Relaxed surfaces of Zr3SiN (Cmcm)

Miller indices refer to the conventional cell with roughly a = 3.4 Å, b = 11.1 Å, c = 8.7 Å. A slab's termination, or an adsorbate's site, needn't be the most stable one. Unless it was free, the lattice is the bulk crystal's, which may come from another functional.

A (130) slab (8 N, 8 Si and 24 Zr atoms), relaxed in r2SCAN:
40
Lattice="7.6185 0 0 0 8.6036 0 0 0 23.8167" pbc="T T F"
Si 2.031 6.453 7.433
Zr 4.694 6.453 7.793
Zr 7.358 4.8 7.926
Zr 7.358 8.105 7.926
N 5.159 4.307 8.127
N 5.159 8.599 8.127
Si 0.74 2.151 8.33
Zr 2.965 0.439 8.454
Zr 2.965 3.863 8.454
Zr 5.648 2.151 8.612
Si 7.278 6.453 10.038
Zr 2.398 6.453 10.205
Zr 5.106 4.745 10.436
Zr 5.106 8.16 10.436
N 2.849 0.015 10.649
N 2.849 4.287 10.649
Zr 0.614 0.47 10.847
Zr 0.614 3.832 10.847
Zr 3.366 2.151 11.117
Si 6.077 2.151 11.242
Si 4.905 6.453 12.575
Zr 7.616 6.453 12.7
Zr 2.75 4.771 12.97
Zr 2.75 8.134 12.97
N 0.514 4.317 13.168
N 0.514 8.589 13.168
Zr 5.876 0.443 13.38
Zr 5.876 3.859 13.38
Zr 0.966 2.151 13.611
Si 3.704 2.151 13.778
Zr 5.334 6.453 15.204
Zr 0.399 4.74 15.363
Zr 0.399 8.165 15.363
Si 2.623 6.453 15.487
N 5.823 0.005 15.69
N 5.823 4.297 15.69
Zr 3.624 0.498 15.89
Zr 3.624 3.804 15.89
Zr 6.288 2.151 16.024
Si 1.333 2.151 16.384

A (130) slab with H added as an adsorbate (1 H, 8 N, 8 Si and 24 Zr atoms), relaxed in r2SCAN with the first 20 atoms held:
41
Lattice="7.6185 0 0 0 8.6036 0 0 0 23.8167" pbc="T T F"
Si 2.031 6.453 6.183
Zr 4.694 6.453 6.543
Zr 7.358 4.8 6.676
Zr 7.358 8.105 6.676
N 5.159 4.307 6.877
N 5.159 8.599 6.877
Si 0.74 2.151 7.08
Zr 2.965 0.439 7.204
Zr 2.965 3.863 7.204
Zr 5.648 2.151 7.362
Si 7.278 6.453 8.788
Zr 2.398 6.453 8.955
Zr 5.106 4.745 9.186
Zr 5.106 8.16 9.186
N 2.849 0.015 9.399
N 2.849 4.287 9.399
Zr 0.614 0.47 9.597
Zr 0.614 3.832 9.597
Zr 3.366 2.151 9.867
Si 6.077 2.151 9.992
Si 4.903 6.453 11.325
Zr -0.001 6.452 11.452
Zr 2.749 4.768 11.717
Zr 2.749 8.137 11.717
N 0.509 4.316 11.919
N 0.509 8.589 11.919
Zr 5.868 0.444 12.132
Zr 5.868 3.858 12.132
Zr 0.965 2.151 12.35
Si 3.698 2.151 12.525
Zr 5.324 6.452 13.957
Zr 0.401 4.732 14.115
Zr 0.401 8.173 14.115
Si 2.61 6.452 14.248
N 5.824 4.303 14.439
N 5.824 8.601 14.439
Zr 3.619 0.498 14.652
Zr 3.619 3.803 14.652
Zr 6.282 2.15 14.779
Si 1.302 2.15 15.109
H 4.414 2.15 15.698

A (130) slab with H added as an adsorbate (1 H, 8 N, 8 Si and 24 Zr atoms), relaxed in r2SCAN with the first 20 atoms held:
41
Lattice="7.6185 0 0 0 8.6036 0 0 0 23.8167" pbc="T T F"
Si 2.031 6.453 6.183
Zr 4.694 6.453 6.543
Zr 7.358 4.8 6.676
Zr 7.358 8.105 6.676
N 5.159 4.307 6.877
N 5.159 8.599 6.877
Si 0.74 2.151 7.08
Zr 2.965 0.439 7.204
Zr 2.965 3.863 7.204
Zr 5.648 2.151 7.362
Si 7.278 6.453 8.788
Zr 2.398 6.453 8.955
Zr 5.106 4.745 9.186
Zr 5.106 8.16 9.186
N 2.849 0.015 9.399
N 2.849 4.287 9.399
Zr 0.614 0.47 9.597
Zr 0.614 3.832 9.597
Zr 3.366 2.151 9.867
Si 6.077 2.151 9.992
Si 4.905 6.453 11.338
Zr 7.615 6.453 11.448
Zr 2.745 4.767 11.713
Zr 2.745 8.139 11.713
N 0.511 4.318 11.93
N 0.511 8.587 11.93
Zr 5.874 0.443 12.136
Zr 5.874 3.859 12.136
Zr 0.967 2.151 12.343
Si 3.697 2.151 12.522
Zr 5.343 6.453 13.984
Zr 0.384 4.766 14.137
Zr 0.384 8.139 14.137
Si 2.624 6.453 14.201
N 5.782 0.039 14.43
N 5.782 4.263 14.43
Zr 3.607 0.498 14.629
Zr 3.607 3.804 14.629
Zr 6.272 2.151 14.774
H 7.197 6.453 14.977
Si 1.32 2.151 15.091

A (130) slab with S added as an adsorbate (8 N, 1 S, 8 Si and 24 Zr atoms), relaxed in r2SCAN with the first 20 atoms held:
41
Lattice="7.6185 0 0 0 8.6036 0 0 0 23.8167" pbc="T T F"
Si 2.031 6.453 6.183
Zr 4.694 6.453 6.543
Zr 7.358 4.8 6.676
Zr 7.358 8.105 6.676
N 5.159 4.307 6.877
N 5.159 8.599 6.877
Si 0.74 2.151 7.08
Zr 2.965 0.439 7.204
Zr 2.965 3.863 7.204
Zr 5.648 2.151 7.362
Si 7.278 6.453 8.788
Zr 2.398 6.453 8.955
Zr 5.106 4.745 9.186
Zr 5.106 8.16 9.186
N 2.849 0.015 9.399
N 2.849 4.287 9.399
Zr 0.614 0.47 9.597
Zr 0.614 3.832 9.597
Zr 3.366 2.151 9.867
Si 6.077 2.151 9.992
Si 4.899 6.453 11.327
Zr 7.612 6.453 11.448
Zr 2.742 4.772 11.705
Zr 2.742 8.134 11.705
N 0.499 4.311 11.918
N 0.499 8.594 11.918
Zr 5.859 0.448 12.134
Zr 5.859 3.854 12.134
Zr 0.962 2.151 12.33
Si 3.692 2.151 12.563
Zr 5.315 6.453 13.946
Zr 0.398 4.723 14.108
Zr 0.398 8.182 14.108
Si 2.605 6.453 14.244
N 5.838 4.31 14.384
N 5.838 8.595 14.384
Zr 3.608 0.491 14.73
Zr 3.608 3.81 14.73
Zr 6.237 2.151 14.852
Si 1.246 2.151 15.047
S 4.375 2.151 16.546

A (130) slab with OH added as an adsorbate (1 H, 8 N, 1 O, 8 Si and 24 Zr atoms), relaxed in r2SCAN with the first 20 atoms held:
42
Lattice="7.6185 0 0 0 8.6036 0 0 0 23.8167" pbc="T T F"
Si 2.031 6.453 6.183
Zr 4.694 6.453 6.543
Zr 7.358 4.8 6.676
Zr 7.358 8.105 6.676
N 5.159 4.307 6.877
N 5.159 8.599 6.877
Si 0.74 2.151 7.08
Zr 2.965 0.439 7.204
Zr 2.965 3.863 7.204
Zr 5.648 2.151 7.362
Si 7.278 6.453 8.788
Zr 2.398 6.453 8.955
Zr 5.106 4.745 9.186
Zr 5.106 8.16 9.186
N 2.849 0.015 9.399
N 2.849 4.287 9.399
Zr 0.614 0.47 9.597
Zr 0.614 3.832 9.597
Zr 3.366 2.151 9.867
Si 6.077 2.151 9.992
Si 4.908 6.453 11.331
Zr 7.617 6.453 11.452
Zr 2.753 4.768 11.714
Zr 2.752 8.137 11.711
N 0.513 4.318 11.914
N 0.512 8.589 11.914
Zr 5.872 0.453 12.138
Zr 5.872 3.848 12.138
Zr 0.965 2.152 12.347
Si 3.69 2.151 12.526
Zr 5.338 6.453 13.963
Zr 0.424 4.735 14.112
Zr 0.423 8.173 14.112
Si 2.635 6.455 14.258
N 5.856 4.313 14.425
N 5.855 8.597 14.425
Zr 3.622 0.513 14.647
Zr 3.623 3.791 14.649
Zr 6.298 2.152 14.81
Si 1.278 2.152 15.102
O 4.469 2.151 16.053
H 4.236 2.149 16.984
